Relaxed structures: I4/mmm OsAl2(001) on I41/amd TbPO4(110)

6 cells of OsAl2(001) on 2 of TbPO4(110), with [010] along [001]; the film is strained by +3.0% and −4.1% in the plane and +1.0% along its normal. The learned potential PET-MAD placed the film on the substrate, for up to three pairs of terminations. DFT then relaxed up to 6 Å on each side of the interface, with the rest of the substrate held and the rest of the film rigid, and the same atoms of each slab alone.

The interface (72 Al, 64 O, 36 Os, 16 P and 16 Tb atoms), relaxed in r2SCAN+rVV10:
204
Lattice="3.1848 5.132 0 -8.2698 5.132 0 0 0 57.6" pbc="T T F"
O -1.316 3.864 6.74
O -3.859 8.996 6.74
O -1.213 1.258 6.751
O -3.756 6.39 6.751
P -1.271 2.564 7.543
P -3.813 7.696 7.543
Tb -5.41 5.13 7.746
Tb 0.318 5.13 7.746
O -2.55 2.287 8.434
O -0.001 2.847 8.445
O -5.092 7.419 8.434
O -2.544 7.979 8.445
O -7.029 5.481 9.247
O -1.302 5.481 9.247
O -3.789 4.786 9.252
O 1.938 4.786 9.252
P -0.001 0.001 10.092
Tb -4.135 2.566 10.063
Tb 1.592 2.566 10.063
P -2.544 5.133 10.092
O -0.206 1.265 10.941
O -2.335 3.866 10.937
O -2.749 6.397 10.941
O -4.878 8.998 10.937
O -5.196 3.868 11.648
O 0.532 3.868 11.648
O -5.616 6.395 11.647
O 0.111 6.395 11.647
Tb -1.271 2.566 12.504
P -5.406 5.132 12.504
P 0.321 5.132 12.504
Tb -3.814 7.698 12.504
O -6.634 4.769 13.355
O -0.906 4.769 13.355
O -4.179 5.495 13.355
O 1.549 5.495 13.355
O 0.365 2.203 14.085
O -2.907 2.929 14.085
O -2.178 7.335 14.085
O -5.45 8.061 14.085
Tb 0 0 14.937
P -4.135 2.566 14.937
P 1.592 2.566 14.937
Tb -2.542 5.132 14.937
O -4.355 3.827 15.789
O 1.372 3.827 15.789
O -6.457 6.437 15.789
O -0.73 6.437 15.789
O -1.051 1.305 16.518
O -1.491 3.827 16.518
O -3.594 6.437 16.518
O -4.034 8.959 16.518
P -1.271 2.566 17.37
Tb -5.406 5.132 17.37
Tb 0.321 5.132 17.37
P -3.814 7.698 17.37
O -2.499 2.203 18.222
O -0.044 2.929 18.222
O -5.041 7.335 18.222
O -2.586 8.061 18.222
O -3.77 4.769 18.951
O 1.957 4.769 18.951
O -7.042 5.495 18.951
O -1.315 5.495 18.951
P 0 0 19.803
Tb -4.135 2.566 19.803
Tb 1.592 2.566 19.803
P -2.542 5.132 19.803
O -0.222 1.263 20.66
O -2.325 3.869 20.653
O -2.759 6.395 20.653
O -4.862 9 20.66
O -5.174 3.852 21.397
O 0.53 3.883 21.381
O -5.613 6.378 21.381
O 0.092 6.409 21.396
Tb -1.298 2.592 22.243
P -5.38 5.123 22.243
P 0.301 5.139 22.243
Tb -3.781 7.668 22.244
O -6.616 4.76 23.097
O -0.926 4.777 23.089
O -4.154 5.482 23.092
O 1.538 5.498 23.097
O 0.346 2.288 23.82
O -5.424 7.968 23.819
O -2.908 2.955 23.857
O -2.165 7.306 23.86
Tb -5.08 10.257 24.586
P -6.673 7.692 24.672
P -0.942 7.692 24.718
Tb -2.536 5.13 24.76
O -4.42 3.866 25.508
O -0.643 6.385 25.503
O 1.58 3.815 25.577
O -6.648 6.432 25.57
Al -1.823 3.068 27.376
Al 2.33 3.834 27.435
Al -4.664 4.526 27.36
Al -0.388 5.712 27.357
Al -7.376 6.399 27.432
Al -3.23 7.167 27.373
Os -1.347 0.854 28.693
Os -3.702 9.379 28.697
Os -2.524 5.116 28.775
Os 0.252 3.41 28.852
Os -5.3 6.821 28.851
Os -0.932 7.683 28.855
Al -1.944 2.975 30.07
Al -4.714 4.684 30.075
Al -0.333 5.547 30.073
Al -7.476 6.376 30.087
Al -3.104 7.256 30.07
Al -5.842 8.987 30.087
Al 0.233 3.407 31.551
Al -2.523 5.116 31.557
Al 1.823 5.975 31.576
Al -5.28 6.824 31.552
Al -0.931 7.681 31.551
Al -3.685 9.388 31.575
Os -1.941 2.977 32.901
Os -4.698 4.687 32.901
Os -0.349 5.543 32.901
Os -7.454 6.398 32.901
Os -3.105 7.253 32.901
Os -5.862 8.964 32.901
Al 0.233 3.404 34.252
Al -2.523 5.115 34.252
Al 1.826 5.97 34.252
Al -5.28 6.826 34.252
Al -0.931 7.681 34.252
Al -3.687 9.392 34.252
Al -1.941 2.977 35.736
Al -4.698 4.687 35.736
Al -0.349 5.543 35.736
Al -7.454 6.398 35.736
Al -3.105 7.253 35.736
Al -5.862 8.964 35.736
Os 0.233 3.404 37.087
Os -2.523 5.115 37.087
Os 1.826 5.97 37.087
Os -5.28 6.826 37.087
Os -0.931 7.681 37.087
Os -3.687 9.392 37.087
Al -1.941 2.977 38.438
Al -4.698 4.687 38.438
Al -0.349 5.543 38.438
Al -7.454 6.398 38.438
Al -3.105 7.253 38.438
Al -5.862 8.964 38.438
Al 0.233 3.404 39.922
Al -2.523 5.115 39.922
Al 1.826 5.97 39.922
Al -5.28 6.826 39.922
Al -0.931 7.681 39.922
Al -3.687 9.392 39.922
Os -1.941 2.977 41.273
Os -4.698 4.687 41.273
Os -0.349 5.543 41.273
Os -7.454 6.398 41.273
Os -3.105 7.253 41.273
Os -5.862 8.964 41.273
Al 0.233 3.404 42.624
Al -2.523 5.115 42.624
Al 1.826 5.97 42.624
Al -5.28 6.826 42.624
Al -0.931 7.681 42.624
Al -3.687 9.392 42.624
Al -1.941 2.977 44.107
Al -4.698 4.687 44.107
Al -0.349 5.543 44.107
Al -7.454 6.398 44.107
Al -3.105 7.253 44.107
Al -5.862 8.964 44.107
Os 0.233 3.404 45.458
Os -2.523 5.115 45.458
Os 1.826 5.97 45.458
Os -5.28 6.826 45.458
Os -0.931 7.681 45.458
Os -3.687 9.392 45.458
Al -1.939 2.976 46.771
Al -4.696 4.687 46.771
Al -0.347 5.542 46.771
Al -7.453 6.398 46.771
Al -3.104 7.253 46.771
Al -5.86 8.964 46.771
Al 0.236 3.405 48.258
Al -2.52 5.116 48.258
Al 1.829 5.971 48.258
Al -5.277 6.827 48.258
Al -0.928 7.682 48.258
Al -3.684 9.393 48.258
Os -1.938 2.978 49.581
Os -4.694 4.689 49.581
Os -0.345 5.544 49.581
Os -7.451 6.399 49.581
Os -3.102 7.255 49.581
Os -5.858 8.966 49.581
Al -1.352 0.841 50.921
Al -4.109 2.552 50.921
Al 0.24 3.407 50.921
Al -6.866 4.262 50.921
Al -2.517 5.118 50.921
Al -5.273 6.829 50.921

The strained slab of I4/mmm OsAl2(001) alone (72 Al and 36 Os atoms), relaxed in r2SCAN+rVV10:
108
Lattice="3.1848 5.132 0 -8.2698 5.132 0 0 0 38.4" pbc="T T F"
Al -1.911 2.947 7.451
Al -4.668 4.657 7.451
Al -0.319 5.513 7.451
Al -7.424 6.368 7.451
Al -3.075 7.223 7.451
Al -5.832 8.934 7.451
Os 0.263 3.375 8.81
Os -2.493 5.085 8.81
Os 1.856 5.94 8.81
Os -5.25 6.796 8.81
Os -0.901 7.651 8.81
Os -3.657 9.362 8.81
Al -1.911 2.947 10.11
Al -4.668 4.657 10.111
Al -0.319 5.513 10.111
Al -7.425 6.368 10.11
Al -3.076 7.223 10.11
Al -5.832 8.934 10.11
Al 0.262 3.375 11.584
Al -2.495 5.085 11.584
Al 1.854 5.941 11.584
Al -5.251 6.796 11.584
Al -0.902 7.651 11.584
Al -3.659 9.362 11.584
Os -1.913 2.947 12.922
Os -4.67 4.658 12.922
Os -0.321 5.513 12.922
Os -7.426 6.368 12.922
Os -3.077 7.224 12.922
Os -5.834 8.934 12.922
Al 0.262 3.375 14.273
Al -2.495 5.085 14.273
Al 1.854 5.941 14.273
Al -5.252 6.796 14.273
Al -0.903 7.651 14.273
Al -3.659 9.362 14.273
Al -1.913 2.947 15.756
Al -4.67 4.658 15.756
Al -0.321 5.513 15.756
Al -7.426 6.368 15.756
Al -3.077 7.224 15.756
Al -5.834 8.934 15.756
Os 0.262 3.375 17.107
Os -2.495 5.085 17.107
Os 1.854 5.941 17.107
Os -5.252 6.796 17.107
Os -0.903 7.651 17.107
Os -3.659 9.362 17.107
Al -1.913 2.947 18.458
Al -4.67 4.658 18.458
Al -0.321 5.513 18.458
Al -7.426 6.368 18.458
Al -3.077 7.224 18.458
Al -5.834 8.934 18.458
Al 0.262 3.375 19.942
Al -2.495 5.085 19.942
Al 1.854 5.941 19.942
Al -5.252 6.796 19.942
Al -0.903 7.651 19.942
Al -3.659 9.362 19.942
Os -1.913 2.947 21.293
Os -4.67 4.658 21.293
Os -0.321 5.513 21.293
Os -7.426 6.368 21.293
Os -3.077 7.224 21.293
Os -5.834 8.934 21.293
Al 0.262 3.375 22.644
Al -2.495 5.085 22.644
Al 1.854 5.941 22.644
Al -5.252 6.796 22.644
Al -0.903 7.651 22.644
Al -3.659 9.362 22.644
Al -1.913 2.947 24.127
Al -4.67 4.658 24.127
Al -0.321 5.513 24.127
Al -7.426 6.368 24.127
Al -3.077 7.224 24.127
Al -5.834 8.934 24.127
Os 0.262 3.375 25.478
Os -2.495 5.085 25.478
Os 1.854 5.941 25.478
Os -5.252 6.796 25.478
Os -0.903 7.651 25.478
Os -3.659 9.362 25.478
Al -1.911 2.947 26.792
Al -4.668 4.657 26.792
Al -0.319 5.513 26.792
Al -7.424 6.368 26.792
Al -3.075 7.223 26.792
Al -5.832 8.934 26.792
Al 0.265 3.376 28.278
Al -2.492 5.086 28.278
Al 1.857 5.942 28.278
Al -5.249 6.797 28.278
Al -0.9 7.652 28.278
Al -3.656 9.363 28.278
Os -1.909 2.948 29.601
Os -4.666 4.659 29.601
Os -0.317 5.514 29.601
Os -7.423 6.37 29.601
Os -3.074 7.225 29.601
Os -5.83 8.936 29.601
Al 0.268 3.377 30.941
Al -2.489 5.088 30.941
Al 1.861 5.943 30.941
Al -5.245 6.799 30.941
Al -0.896 7.654 30.941
Al -3.653 9.365 30.941
